Relaxed structures from a DFT study of an adlayer of OH on Al-terminated γ-TiAl(110)

They can include metastable forms and reference structures, such as a clean host or a free molecule. Learned potentials proposed many of the starting structures, and made any amorphous part.

A slab (Al48HOTi36), relaxed in rev-vdW-DF2 with the first 48 atoms held:
86
Lattice="12.1905 0 0 -4.0635 11.2331 0 0 0 25" pbc="T T F"
Al 0 1.404 6
Al 4.064 1.404 6
Al 8.127 1.404 6
Al 0 4.212 6
Al 4.064 4.212 6
Al 8.127 4.212 6
Al 0 7.021 6
Al 4.064 7.021 6
Al 8.127 7.021 6
Al 0 9.829 6
Al 4.064 9.829 6
Al 8.127 9.829 6
Ti 2.032 0 7.404
Ti 6.095 0 7.404
Ti 10.159 0 7.404
Ti 2.032 2.808 7.404
Ti 6.095 2.808 7.404
Ti 10.159 2.808 7.404
Ti -2.032 5.617 7.404
Ti 2.032 5.617 7.404
Ti 6.095 5.617 7.404
Ti -2.032 8.425 7.404
Ti 2.032 8.425 7.404
Ti 6.095 8.425 7.404
Al 0 1.404 8.808
Al 4.064 1.404 8.808
Al 8.127 1.404 8.808
Al 0 4.212 8.808
Al 4.064 4.212 8.808
Al 8.127 4.212 8.808
Al 0 7.021 8.808
Al 4.064 7.021 8.808
Al 8.127 7.021 8.808
Al 0 9.829 8.808
Al 4.064 9.829 8.808
Al 8.127 9.829 8.808
Ti 2.032 0 10.212
Ti 6.095 0 10.212
Ti 10.159 0 10.212
Ti 2.032 2.808 10.212
Ti 6.095 2.808 10.212
Ti 10.159 2.808 10.212
Ti -2.032 5.617 10.212
Ti 2.032 5.617 10.212
Ti 6.095 5.617 10.212
Ti -2.032 8.425 10.212
Ti 2.032 8.425 10.212
Ti 6.095 8.425 10.212
Al 0.008 1.417 11.649
Al 4.072 1.399 11.624
Al 8.115 1.394 11.621
Al 0.004 4.2 11.649
Al 4.073 4.218 11.623
Al 8.114 4.223 11.622
Al -0.001 7.009 11.644
Al 4.066 7.026 11.632
Al 8.124 7.026 11.636
Al 0.001 9.822 11.633
Al 4.063 9.83 11.633
Al 8.127 9.839 11.644
Ti 2.105 2.809 12.98
Ti 6.103 2.808 13.048
Ti 10.077 2.809 12.976
Ti 2.042 5.622 13.041
Ti 6.092 5.623 13.044
Ti -2.034 8.419 13.046
Ti 2.034 8.43 13.046
Ti 6.089 8.427 13.048
Ti -2.023 11.224 13.042
Ti 2.027 11.229 13.044
Ti 10.152 0.005 13.058
Ti 10.147 5.616 13.06
Al -0.029 1.339 14.406
Al 4.054 1.404 14.369
Al 8.126 1.401 14.367
Al 4.056 4.213 14.366
Al 8.124 4.215 14.37
Al -0.032 4.279 14.405
Al 0.008 7.032 14.373
Al 4.067 7.024 14.367
Al 8.118 7.023 14.368
Al 0.003 9.826 14.368
Al 4.058 9.83 14.366
Al 8.138 9.815 14.373
O 0.269 2.809 15.581
H 1.149 2.811 16.016

A slab (Al48HOTi36), relaxed in rev-vdW-DF2 with the first 48 atoms held:
86
Lattice="12.1905 0 0 -4.0635 11.2331 0 0 0 25" pbc="T T F"
Al 0 1.404 6
Al 4.064 1.404 6
Al 8.127 1.404 6
Al 0 4.212 6
Al 4.064 4.212 6
Al 8.127 4.212 6
Al 0 7.021 6
Al 4.064 7.021 6
Al 8.127 7.021 6
Al 0 9.829 6
Al 4.064 9.829 6
Al 8.127 9.829 6
Ti 2.032 0 7.404
Ti 6.095 0 7.404
Ti 10.159 0 7.404
Ti 2.032 2.808 7.404
Ti 6.095 2.808 7.404
Ti 10.159 2.808 7.404
Ti -2.032 5.617 7.404
Ti 2.032 5.617 7.404
Ti 6.095 5.617 7.404
Ti -2.032 8.425 7.404
Ti 2.032 8.425 7.404
Ti 6.095 8.425 7.404
Al 0 1.404 8.808
Al 4.064 1.404 8.808
Al 8.127 1.404 8.808
Al 0 4.212 8.808
Al 4.064 4.212 8.808
Al 8.127 4.212 8.808
Al 0 7.021 8.808
Al 4.064 7.021 8.808
Al 8.127 7.021 8.808
Al 0 9.829 8.808
Al 4.064 9.829 8.808
Al 8.127 9.829 8.808
Ti 2.032 0 10.212
Ti 6.095 0 10.212
Ti 10.159 0 10.212
Ti 2.032 2.808 10.212
Ti 6.095 2.808 10.212
Ti 10.159 2.808 10.212
Ti -2.032 5.617 10.212
Ti 2.032 5.617 10.212
Ti 6.095 5.617 10.212
Ti -2.032 8.425 10.212
Ti 2.032 8.425 10.212
Ti 6.095 8.425 10.212
Al 4.039 1.404 11.602
Al 0.005 4.204 11.642
Al 4.063 4.237 11.608
Al 0 6.997 11.629
Al 8.125 7.009 11.639
Al 4.083 7.056 11.63
Al -0.013 9.804 11.607
Al 8.133 9.831 11.64
Al 0.028 1.406 11.655
Al 8.123 1.403 11.677
Al 8.127 4.192 11.651
Al 4.077 9.857 11.654
Ti 2.065 2.849 13.034
Ti 5.986 2.82 12.997
Ti 6.081 5.638 13.044
Ti 2.09 5.66 13.008
Ti -2.011 8.362 13.009
Ti 2.021 8.442 13.037
Ti -2.009 11.195 13.029
Ti 1.909 11.219 13
Ti 10.21 0.051 13.143
Ti 10.187 2.763 13.14
Ti 10.148 5.539 13.079
Ti 6.119 8.49 13.08
Al 0.015 7.001 14.348
Al 4.03 1.404 14.356
Al 7.811 1.399 14.371
Al 8.067 4.159 14.369
Al 0.131 4.261 14.363
Al 4.056 4.251 14.359
Al 8.135 6.992 14.364
Al 4.074 7.075 14.365
Al -0.031 9.789 14.356
Al 8.261 9.778 14.372
Al 4.027 9.893 14.363
Al 0.441 1.407 14.559
O 10.769 1.415 14.753
H 10.267 1.409 15.587

A slab (Al48H3O3Ti36), relaxed in rev-vdW-DF2 with the first 48 atoms held:
90
Lattice="12.1905 0 0 -4.0635 11.2331 0 0 0 25" pbc="T T F"
Al 0 1.404 6
Al 4.064 1.404 6
Al 8.127 1.404 6
Al 0 4.212 6
Al 4.064 4.212 6
Al 8.127 4.212 6
Al 0 7.021 6
Al 4.064 7.021 6
Al 8.127 7.021 6
Al 0 9.829 6
Al 4.064 9.829 6
Al 8.127 9.829 6
Ti 2.032 0 7.404
Ti 6.095 0 7.404
Ti 10.159 0 7.404
Ti 2.032 2.808 7.404
Ti 6.095 2.808 7.404
Ti 10.159 2.808 7.404
Ti -2.032 5.617 7.404
Ti 2.032 5.617 7.404
Ti 6.095 5.617 7.404
Ti -2.032 8.425 7.404
Ti 2.032 8.425 7.404
Ti 6.095 8.425 7.404
Al 0 1.404 8.808
Al 4.064 1.404 8.808
Al 8.127 1.404 8.808
Al 0 4.212 8.808
Al 4.064 4.212 8.808
Al 8.127 4.212 8.808
Al 0 7.021 8.808
Al 4.064 7.021 8.808
Al 8.127 7.021 8.808
Al 0 9.829 8.808
Al 4.064 9.829 8.808
Al 8.127 9.829 8.808
Ti 2.032 0 10.212
Ti 6.095 0 10.212
Ti 10.159 0 10.212
Ti 2.032 2.808 10.212
Ti 6.095 2.808 10.212
Ti 10.159 2.808 10.212
Ti -2.032 5.617 10.212
Ti 2.032 5.617 10.212
Ti 6.095 5.617 10.212
Ti -2.032 8.425 10.212
Ti 2.032 8.425 10.212
Ti 6.095 8.425 10.212
Al 0.027 1.406 11.634
Al 4.066 1.404 11.573
Al 4.07 4.246 11.595
Al 8.116 4.206 11.639
Al -0.005 6.986 11.644
Al 4.075 7.048 11.629
Al 8.124 7.028 11.65
Al -0.003 9.792 11.597
Al 4.063 9.844 11.64
Al 8.108 1.404 11.651
Al 0.003 4.18 11.667
Al 8.135 9.858 11.662
Ti 2.137 2.821 12.941
Ti -1.934 11.22 12.941
Ti 5.999 2.825 12.992
Ti 2.078 5.643 13.031
Ti 6.082 5.638 13.042
Ti -2.024 8.385 13.032
Ti 2.026 8.431 13.04
Ti 1.929 11.214 12.995
Ti 10.124 0.036 13.077
Ti 10.107 2.78 13.078
Ti 10.13 5.559 13.079
Ti 6.099 8.476 13.079
Al 7.843 1.402 14.35
Al 4.037 1.404 14.354
Al 4.051 4.238 14.354
Al 8.069 4.168 14.371
Al 0.043 4.318 14.415
Al 0.013 7.021 14.362
Al 8.131 6.988 14.377
Al 4.073 7.059 14.364
Al 8.175 9.725 14.425
Al -0.031 9.802 14.357
Al 4.025 9.879 14.364
O 10.901 1.41 14.59
Al 0.553 1.409 14.769
H 10.349 1.408 15.4
O 0.489 2.993 15.774
O -3.568 11.057 15.775
H 1.363 3.254 16.13
H -2.69 10.801 16.125

A slab (Al48H3O3Ti36), relaxed in rev-vdW-DF2 with the first 48 atoms held:
90
Lattice="12.1905 0 0 -4.0635 11.2331 0 0 0 25" pbc="T T F"
Al 0 1.404 6
Al 4.064 1.404 6
Al 8.127 1.404 6
Al 0 4.212 6
Al 4.064 4.212 6
Al 8.127 4.212 6
Al 0 7.021 6
Al 4.064 7.021 6
Al 8.127 7.021 6
Al 0 9.829 6
Al 4.064 9.829 6
Al 8.127 9.829 6
Ti 2.032 0 7.404
Ti 6.095 0 7.404
Ti 10.159 0 7.404
Ti 2.032 2.808 7.404
Ti 6.095 2.808 7.404
Ti 10.159 2.808 7.404
Ti -2.032 5.617 7.404
Ti 2.032 5.617 7.404
Ti 6.095 5.617 7.404
Ti -2.032 8.425 7.404
Ti 2.032 8.425 7.404
Ti 6.095 8.425 7.404
Al 0 1.404 8.808
Al 4.064 1.404 8.808
Al 8.127 1.404 8.808
Al 0 4.212 8.808
Al 4.064 4.212 8.808
Al 8.127 4.212 8.808
Al 0 7.021 8.808
Al 4.064 7.021 8.808
Al 8.127 7.021 8.808
Al 0 9.829 8.808
Al 4.064 9.829 8.808
Al 8.127 9.829 8.808
Ti 2.032 0 10.212
Ti 6.095 0 10.212
Ti 10.159 0 10.212
Ti 2.032 2.808 10.212
Ti 6.095 2.808 10.212
Ti 10.159 2.808 10.212
Ti -2.032 5.617 10.212
Ti 2.032 5.617 10.212
Ti 6.095 5.617 10.212
Ti -2.032 8.425 10.212
Ti 2.032 8.425 10.212
Ti 6.095 8.425 10.212
Al 0.025 1.393 11.623
Al 4.063 1.403 11.576
Al 4.066 4.245 11.596
Al 8.124 4.205 11.65
Al -0.005 6.991 11.64
Al 4.074 7.045 11.629
Al -0.004 9.797 11.6
Al 4.059 9.839 11.636
Al 8.11 1.412 11.656
Al -0.003 4.186 11.658
Al 8.128 7.023 11.658
Al 8.137 9.853 11.664
Ti 2.104 2.808 12.937
Ti 5.981 2.831 12.999
Ti 2.067 5.644 13.018
Ti -2.017 8.388 13.038
Ti 2.026 8.433 13.033
Ti -1.933 11.219 12.955
Ti 1.934 11.221 12.995
Ti 10.113 0.016 13.052
Ti 10.146 2.767 13.082
Ti 6.07 5.633 13.055
Ti 10.169 5.556 13.09
Ti 6.096 8.468 13.086
Al 4.028 1.409 14.351
Al 7.835 1.412 14.357
Al 4.021 4.234 14.353
Al 8.091 4.162 14.367
Al 0.021 7.021 14.366
Al 8.141 6.98 14.38
Al 4.058 7.056 14.365
Al 8.173 9.73 14.425
Al -0.02 9.804 14.361
Al 4.02 9.878 14.365
Al 0.139 4.3 14.463
O 10.888 1.34 14.564
Al 0.544 1.509 14.808
H 10.287 1.277 15.337
O -3.528 11.099 15.731
O 0.348 3.024 15.908
H -2.634 10.848 16.046
H -0.294 3.041 16.645

A slab (Al48H6O6Ti36), relaxed in rev-vdW-DF2 with the first 48 atoms held:
96
Lattice="12.1905 0 0 -4.0635 11.2331 0 0 0 25" pbc="T T F"
Al 0 1.404 6
Al 4.064 1.404 6
Al 8.127 1.404 6
Al 0 4.212 6
Al 4.064 4.212 6
Al 8.127 4.212 6
Al 0 7.021 6
Al 4.064 7.021 6
Al 8.127 7.021 6
Al 0 9.829 6
Al 4.064 9.829 6
Al 8.127 9.829 6
Ti 2.032 0 7.404
Ti 6.095 0 7.404
Ti 10.159 0 7.404
Ti 2.032 2.808 7.404
Ti 6.095 2.808 7.404
Ti 10.159 2.808 7.404
Ti -2.032 5.617 7.404
Ti 2.032 5.617 7.404
Ti 6.095 5.617 7.404
Ti -2.032 8.425 7.404
Ti 2.032 8.425 7.404
Ti 6.095 8.425 7.404
Al 0 1.404 8.808
Al 4.064 1.404 8.808
Al 8.127 1.404 8.808
Al 0 4.212 8.808
Al 4.064 4.212 8.808
Al 8.127 4.212 8.808
Al 0 7.021 8.808
Al 4.064 7.021 8.808
Al 8.127 7.021 8.808
Al 0 9.829 8.808
Al 4.064 9.829 8.808
Al 8.127 9.829 8.808
Ti 2.032 0 10.212
Ti 6.095 0 10.212
Ti 10.159 0 10.212
Ti 2.032 2.808 10.212
Ti 6.095 2.808 10.212
Ti 10.159 2.808 10.212
Ti -2.032 5.617 10.212
Ti 2.032 5.617 10.212
Ti 6.095 5.617 10.212
Ti -2.032 8.425 10.212
Ti 2.032 8.425 10.212
Ti 6.095 8.425 10.212
Al 0.024 1.389 11.623
Al 4.045 1.387 11.561
Al 0.025 4.2 11.63
Al 4.042 4.236 11.577
Al 0.01 6.994 11.628
Al 4.056 7.054 11.607
Al -0.008 9.79 11.595
Al 4.071 9.867 11.643
Al 8.137 1.424 11.669
Al 8.135 4.195 11.71
Al 8.123 7.014 11.653
Al 8.134 9.829 11.669
Ti 2.098 2.79 12.936
Ti -1.954 11.19 12.943
Ti 5.943 2.792 12.963
Ti 10.253 2.777 13.03
Ti -2 5.568 13.017
Ti 6.003 5.644 12.958
Ti 2.052 8.459 13.008
Ti 1.9 11.218 13.008
Ti 10.175 0.05 13.085
Ti 2.052 5.638 13.054
Ti -2.011 8.345 13.056
Ti 6.072 8.465 13.084
Al 4.009 1.387 14.349
Al 4.033 4.221 14.345
Al -0.03 9.798 14.348
Al 7.81 1.345 14.358
Al 8.114 6.989 14.396
Al 0.089 7.053 14.359
Al 4.057 7.055 14.35
Al 8.169 9.7 14.425
Al 4.033 9.89 14.359
O 10.874 1.4 14.638
O 10.662 4.184 14.623
Al 0.371 4.298 14.603
Al 7.52 4.128 14.66
Al 0.54 1.404 14.774
H 10.356 1.436 15.467
H 10.186 4.18 15.477
O 8.325 2.689 15.695
O 8.055 5.563 15.769
O -3.547 11.037 15.77
O 0.522 2.912 15.954
H -2.642 10.783 16.052
H 1.392 3.02 16.387
H 8.087 2.561 16.636
H 7.555 5.752 16.588

A slab (Al48H6O6Ti36), relaxed in rev-vdW-DF2 with the first 48 atoms held:
96
Lattice="12.1905 0 0 -4.0635 11.2331 0 0 0 25" pbc="T T F"
Al 0 1.404 6
Al 4.064 1.404 6
Al 8.127 1.404 6
Al 0 4.212 6
Al 4.064 4.212 6
Al 8.127 4.212 6
Al 0 7.021 6
Al 4.064 7.021 6
Al 8.127 7.021 6
Al 0 9.829 6
Al 4.064 9.829 6
Al 8.127 9.829 6
Ti 2.032 0 7.404
Ti 6.095 0 7.404
Ti 10.159 0 7.404
Ti 2.032 2.808 7.404
Ti 6.095 2.808 7.404
Ti 10.159 2.808 7.404
Ti -2.032 5.617 7.404
Ti 2.032 5.617 7.404
Ti 6.095 5.617 7.404
Ti -2.032 8.425 7.404
Ti 2.032 8.425 7.404
Ti 6.095 8.425 7.404
Al 0 1.404 8.808
Al 4.064 1.404 8.808
Al 8.127 1.404 8.808
Al 0 4.212 8.808
Al 4.064 4.212 8.808
Al 8.127 4.212 8.808
Al 0 7.021 8.808
Al 4.064 7.021 8.808
Al 8.127 7.021 8.808
Al 0 9.829 8.808
Al 4.064 9.829 8.808
Al 8.127 9.829 8.808
Ti 2.032 0 10.212
Ti 6.095 0 10.212
Ti 10.159 0 10.212
Ti 2.032 2.808 10.212
Ti 6.095 2.808 10.212
Ti 10.159 2.808 10.212
Ti -2.032 5.617 10.212
Ti 2.032 5.617 10.212
Ti 6.095 5.617 10.212
Ti -2.032 8.425 10.212
Ti 2.032 8.425 10.212
Ti 6.095 8.425 10.212
Al 0.025 1.4 11.636
Al 4.064 1.406 11.58
Al 0.006 4.204 11.646
Al 4.075 4.226 11.588
Al 8.107 4.199 11.647
Al 0 6.985 11.623
Al 4.075 7.066 11.6
Al -0.01 9.784 11.603
Al 4.064 9.865 11.642
Al 8.115 1.413 11.678
Al 8.113 7.025 11.652
Al 8.14 9.849 11.671
Ti -1.933 11.222 12.943
Ti 2.071 2.817 12.974
Ti 6.018 2.82 13.041
Ti 10.198 2.772 13.042
Ti 2.121 5.644 12.954
Ti 10.114 5.559 12.961
Ti 6.015 5.66 12.961
Ti 2.024 8.418 13.04
Ti 1.909 11.204 12.982
Ti 10.175 0.09 13.101
Ti -1.994 8.352 13.057
Ti 6.082 8.51 13.073
Al 4.039 1.403 14.336
Al 7.802 1.356 14.396
Al 4.076 4.248 14.355
Al 0.026 6.985 14.397
Al 4.083 7.065 14.353
Al 8.11 7.083 14.4
Al -0.029 9.79 14.36
Al 8.18 9.759 14.409
Al 4.027 9.894 14.356
Al 7.866 4.131 14.558
O 9.786 4.258 14.602
O 10.922 1.48 14.661
Al 0.587 1.504 14.849
Al 1.075 4.261 15.024
H 10.318 1.378 15.428
H 10.275 4.507 15.413
O 7.788 5.66 15.697
O -3.498 11.078 15.746
O 0.034 5.602 15.845
H 6.882 5.786 16.05
H -2.595 10.815 16.028
O 0.674 2.848 16.208
H 0.099 5.861 16.786
H 0.156 2.87 17.037

A slab (Al48H6O6Ti36), relaxed in rev-vdW-DF2 with the first 48 atoms held:
96
Lattice="12.1905 0 0 -4.0635 11.2331 0 0 0 25" pbc="T T F"
Al 0 1.404 6
Al 4.064 1.404 6
Al 8.127 1.404 6
Al 0 4.212 6
Al 4.064 4.212 6
Al 8.127 4.212 6
Al 0 7.021 6
Al 4.064 7.021 6
Al 8.127 7.021 6
Al 0 9.829 6
Al 4.064 9.829 6
Al 8.127 9.829 6
Ti 2.032 0 7.404
Ti 6.095 0 7.404
Ti 10.159 0 7.404
Ti 2.032 2.808 7.404
Ti 6.095 2.808 7.404
Ti 10.159 2.808 7.404
Ti -2.032 5.617 7.404
Ti 2.032 5.617 7.404
Ti 6.095 5.617 7.404
Ti -2.032 8.425 7.404
Ti 2.032 8.425 7.404
Ti 6.095 8.425 7.404
Al 0 1.404 8.808
Al 4.064 1.404 8.808
Al 8.127 1.404 8.808
Al 0 4.212 8.808
Al 4.064 4.212 8.808
Al 8.127 4.212 8.808
Al 0 7.021 8.808
Al 4.064 7.021 8.808
Al 8.127 7.021 8.808
Al 0 9.829 8.808
Al 4.064 9.829 8.808
Al 8.127 9.829 8.808
Ti 2.032 0 10.212
Ti 6.095 0 10.212
Ti 10.159 0 10.212
Ti 2.032 2.808 10.212
Ti 6.095 2.808 10.212
Ti 10.159 2.808 10.212
Ti -2.032 5.617 10.212
Ti 2.032 5.617 10.212
Ti 6.095 5.617 10.212
Ti -2.032 8.425 10.212
Ti 2.032 8.425 10.212
Ti 6.095 8.425 10.212
Al 4.048 1.378 11.577
Al 4.084 4.232 11.584
Al 8.105 4.198 11.646
Al 0.007 6.991 11.633
Al 4.088 7.06 11.616
Al -0.02 9.779 11.618
Al 4.071 9.849 11.641
Al 8.133 9.847 11.644
Al 0.023 1.409 11.652
Al 8.121 1.412 11.669
Al -0.005 4.21 11.664
Al 8.117 7.025 11.679
Ti 2.12 2.814 12.923
Ti 2.118 5.627 12.949
Ti 1.939 11.194 12.931
Ti 5.982 2.787 12.992
Ti 10.111 5.556 12.998
Ti -2.008 8.349 13.03
Ti 10.162 0.099 13.113
Ti 10.167 2.827 13.066
Ti 6.083 5.646 13.074
Ti 1.999 8.399 13.074
Ti 6.118 8.515 13.072
Ti -2.005 11.181 13.069
Al 4.055 1.382 14.324
Al 4.08 4.225 14.349
Al 8.184 9.818 14.343
Al 4.017 9.885 14.335
Al 7.755 1.357 14.389
Al 7.796 4.154 14.447
Al 4.083 7.068 14.352
Al 0.053 9.806 14.365
O -1.571 6.889 14.554
Al 0.306 6.99 14.632
Al 0.506 1.399 14.67
O 10.83 1.567 14.668
O 9.704 4.234 14.659
Al 7.528 7.026 14.796
Al 1.172 4.201 15.035
H -2.213 6.902 15.355
H 10.281 1.496 15.476
H 10.121 4.315 15.539
O 0.435 5.612 16.008
O 0.651 2.736 16.124
O 8.657 6.866 16.218
H 8.679 7.635 16.812
H 1.251 2.494 16.855
H -0.028 5.565 16.868

A slab (Al48H9O9Ti36), relaxed in rev-vdW-DF2 with the first 48 atoms held:
102
Lattice="12.1905 0 0 -4.0635 11.2331 0 0 0 25" pbc="T T F"
Al 0 1.404 6
Al 4.064 1.404 6
Al 8.127 1.404 6
Al 0 4.212 6
Al 4.064 4.212 6
Al 8.127 4.212 6
Al 0 7.021 6
Al 4.064 7.021 6
Al 8.127 7.021 6
Al 0 9.829 6
Al 4.064 9.829 6
Al 8.127 9.829 6
Ti 2.032 0 7.404
Ti 6.095 0 7.404
Ti 10.159 0 7.404
Ti 2.032 2.808 7.404
Ti 6.095 2.808 7.404
Ti 10.159 2.808 7.404
Ti -2.032 5.617 7.404
Ti 2.032 5.617 7.404
Ti 6.095 5.617 7.404
Ti -2.032 8.425 7.404
Ti 2.032 8.425 7.404
Ti 6.095 8.425 7.404
Al 0 1.404 8.808
Al 4.064 1.404 8.808
Al 8.127 1.404 8.808
Al 0 4.212 8.808
Al 4.064 4.212 8.808
Al 8.127 4.212 8.808
Al 0 7.021 8.808
Al 4.064 7.021 8.808
Al 8.127 7.021 8.808
Al 0 9.829 8.808
Al 4.064 9.829 8.808
Al 8.127 9.829 8.808
Ti 2.032 0 10.212
Ti 6.095 0 10.212
Ti 10.159 0 10.212
Ti 2.032 2.808 10.212
Ti 6.095 2.808 10.212
Ti 10.159 2.808 10.212
Ti -2.032 5.617 10.212
Ti 2.032 5.617 10.212
Ti 6.095 5.617 10.212
Ti -2.032 8.425 10.212
Ti 2.032 8.425 10.212
Ti 6.095 8.425 10.212
Al 0.019 1.414 11.649
Al 4.057 1.37 11.583
Al 4.075 4.247 11.579
Al 8.119 4.201 11.648
Al 0.007 7.01 11.632
Al 4.086 7.045 11.598
Al -0.013 9.772 11.64
Al 4.064 9.858 11.624
Al 8.122 1.421 11.681
Al -0.01 4.216 11.651
Al 8.119 7.011 11.656
Al 8.129 9.85 11.666
Ti 2.115 2.83 12.9
Ti 2.061 5.638 12.949
Ti 10.185 0.092 13.049
Ti 5.968 2.826 12.958
Ti 10.152 5.58 13.012
Ti -2.091 8.339 13.026
Ti 2.129 8.404 12.991
Ti 6.069 8.502 13.04
Ti 1.966 11.206 12.994
Ti 10.19 2.781 13.076
Ti 6.084 5.667 13.077
Ti -2.021 11.21 13.061
Al 4.053 1.419 14.319
Al 4.063 4.232 14.335
Al 7.696 1.429 14.42
Al 7.842 4.162 14.423
Al 4.019 7.014 14.353
Al -0.023 9.886 14.393
Al 3.84 9.885 14.474
Al 0.529 1.45 14.629
O 9.778 4.21 14.642
O -1.45 6.919 14.585
Al 7.778 7.02 14.572
O 5.72 9.936 14.611
O 10.838 1.462 14.671
Al 0.401 6.916 14.76
Al -3.453 9.883 14.762
Al 1.211 4.169 15.052
H -2.056 6.951 15.392
H 6.337 9.89 15.432
H 10.332 1.441 15.51
H 10.205 4.226 15.521
O 0.381 8.549 15.732
O 0.625 2.717 16.121
O 0.524 5.56 16.103
H 1.275 8.761 16.073
O 8.641 7.051 16.19
O 7.696 9.878 16.244
H 7.793 9.035 16.728
H 8.405 6.329 16.797
H 1.087 2.458 16.94
H 0.121 5.535 16.994

A slab (Al48H9O9Ti36), relaxed in rev-vdW-DF2 with the first 48 atoms held:
102
Lattice="12.1905 0 0 -4.0635 11.2331 0 0 0 25" pbc="T T F"
Al 0 1.404 6
Al 4.064 1.404 6
Al 8.127 1.404 6
Al 0 4.212 6
Al 4.064 4.212 6
Al 8.127 4.212 6
Al 0 7.021 6
Al 4.064 7.021 6
Al 8.127 7.021 6
Al 0 9.829 6
Al 4.064 9.829 6
Al 8.127 9.829 6
Ti 2.032 0 7.404
Ti 6.095 0 7.404
Ti 10.159 0 7.404
Ti 2.032 2.808 7.404
Ti 6.095 2.808 7.404
Ti 10.159 2.808 7.404
Ti -2.032 5.617 7.404
Ti 2.032 5.617 7.404
Ti 6.095 5.617 7.404
Ti -2.032 8.425 7.404
Ti 2.032 8.425 7.404
Ti 6.095 8.425 7.404
Al 0 1.404 8.808
Al 4.064 1.404 8.808
Al 8.127 1.404 8.808
Al 0 4.212 8.808
Al 4.064 4.212 8.808
Al 8.127 4.212 8.808
Al 0 7.021 8.808
Al 4.064 7.021 8.808
Al 8.127 7.021 8.808
Al 0 9.829 8.808
Al 4.064 9.829 8.808
Al 8.127 9.829 8.808
Ti 2.032 0 10.212
Ti 6.095 0 10.212
Ti 10.159 0 10.212
Ti 2.032 2.808 10.212
Ti 6.095 2.808 10.212
Ti 10.159 2.808 10.212
Ti -2.032 5.617 10.212
Ti 2.032 5.617 10.212
Ti 6.095 5.617 10.212
Ti -2.032 8.425 10.212
Ti 2.032 8.425 10.212
Ti 6.095 8.425 10.212
Al 4.051 1.395 11.574
Al 4.058 4.239 11.589
Al 8.098 4.22 11.645
Al 0.012 6.978 11.602
Al 4.08 7.046 11.619
Al 0.007 9.781 11.585
Al 4.049 9.849 11.639
Al 0.011 1.399 11.652
Al 8.11 1.419 11.695
Al -0.008 4.191 11.661
Al 8.114 7.045 11.713
Al 8.123 9.843 11.657
Ti 5.988 2.846 12.942
Ti 10.151 0.046 13.03
Ti 2.084 2.785 13
Ti 10.159 2.83 13.005
Ti 2.048 5.598 12.967
Ti 10.153 5.573 12.992
Ti -1.926 8.333 12.987
Ti 2.064 8.371 12.967
Ti -1.911 11.193 12.966
Ti 1.943 11.217 12.954
Ti 6.073 5.693 13.089
Ti 6.061 8.545 13.161
Al 4.087 1.405 14.335
Al 4.064 4.228 14.337
Al 8.401 9.729 14.328
Al 3.974 7.021 14.364
Al 0.033 9.864 14.401
Al 7.761 4.163 14.469
Al 3.631 9.897 14.514
O 10.67 1.479 14.585
O 9.679 4.204 14.618
O -1.462 6.894 14.554
O 5.497 10.065 14.705
Al 0.375 1.416 14.756
Al 7.302 1.431 14.754
Al 0.38 6.93 14.767
Al 7.624 7.034 14.764
Al 1.141 4.156 15.094
H -2.113 6.898 15.348
H 10.079 1.472 15.379
H 10.095 4.255 15.501
H 5.948 10.063 15.569
O 0.343 8.537 15.795
O -3.862 11.039 15.798
O 0.48 2.745 16.145
O 0.496 5.583 16.124
O 8.75 6.795 16.193
H 1.224 8.717 16.184
H -3.075 10.876 16.356
H 8.753 7.51 16.851
H 0.05 2.736 17.024
H 0.054 5.596 16.997

A slab (Al48H9O9Ti36), relaxed in rev-vdW-DF2 with the first 48 atoms held:
102
Lattice="12.1905 0 0 -4.0635 11.2331 0 0 0 25" pbc="T T F"
Al 0 1.404 6
Al 4.064 1.404 6
Al 8.127 1.404 6
Al 0 4.212 6
Al 4.064 4.212 6
Al 8.127 4.212 6
Al 0 7.021 6
Al 4.064 7.021 6
Al 8.127 7.021 6
Al 0 9.829 6
Al 4.064 9.829 6
Al 8.127 9.829 6
Ti 2.032 0 7.404
Ti 6.095 0 7.404
Ti 10.159 0 7.404
Ti 2.032 2.808 7.404
Ti 6.095 2.808 7.404
Ti 10.159 2.808 7.404
Ti -2.032 5.617 7.404
Ti 2.032 5.617 7.404
Ti 6.095 5.617 7.404
Ti -2.032 8.425 7.404
Ti 2.032 8.425 7.404
Ti 6.095 8.425 7.404
Al 0 1.404 8.808
Al 4.064 1.404 8.808
Al 8.127 1.404 8.808
Al 0 4.212 8.808
Al 4.064 4.212 8.808
Al 8.127 4.212 8.808
Al 0 7.021 8.808
Al 4.064 7.021 8.808
Al 8.127 7.021 8.808
Al 0 9.829 8.808
Al 4.064 9.829 8.808
Al 8.127 9.829 8.808
Ti 2.032 0 10.212
Ti 6.095 0 10.212
Ti 10.159 0 10.212
Ti 2.032 2.808 10.212
Ti 6.095 2.808 10.212
Ti 10.159 2.808 10.212
Ti -2.032 5.617 10.212
Ti 2.032 5.617 10.212
Ti 6.095 5.617 10.212
Ti -2.032 8.425 10.212
Ti 2.032 8.425 10.212
Ti 6.095 8.425 10.212
Al 4.055 1.368 11.583
Al 4.074 4.246 11.577
Al 8.114 4.196 11.643
Al 0.01 7.01 11.629
Al 4.089 7.05 11.601
Al -0.014 9.772 11.637
Al 4.07 9.857 11.633
Al 0.016 1.415 11.651
Al 8.123 1.422 11.686
Al -0.009 4.219 11.656
Al 8.113 7.012 11.655
Al 8.122 9.857 11.659
Ti 2.117 2.83 12.898
Ti 5.961 2.823 12.959
Ti 2.069 5.641 12.954
Ti 10.132 5.578 12.993
Ti -2.091 8.35 12.998
Ti 2.126 8.403 12.994
Ti 1.966 11.205 12.991
Ti 10.184 0.1 13.066
Ti 10.195 2.796 13.082
Ti 6.083 5.664 13.065
Ti 6.097 8.509 13.063
Ti -2.025 11.208 13.066
Al 4.052 1.417 14.321
Al 4.059 4.232 14.335
Al 7.69 1.431 14.427
Al 7.825 4.16 14.416
Al 4.024 7.018 14.352
Al -0.026 9.884 14.386
O -1.488 6.935 14.537
Al 3.823 9.884 14.481
Al 0.522 1.456 14.618
O 9.744 4.238 14.647
O 5.708 9.944 14.645
O 10.832 1.492 14.683
Al 0.355 6.907 14.735
Al 7.691 6.975 14.652
Al -3.518 9.868 14.713
Al 1.173 4.172 15.029
H -2.132 6.953 15.343
H 10.3 1.518 15.507
H 10.138 4.351 15.534
H 6.272 9.861 15.474
O 0.354 8.535 15.719
O 0.66 2.703 16.136
O 0.434 5.54 16.07
H 1.25 8.732 16.066
O 8.716 6.893 16.154
O 7.76 9.711 16.286
H 8.594 7.698 16.696
H 1.299 2.446 16.828
H -0.006 5.499 16.943
H 7.893 10.401 16.958
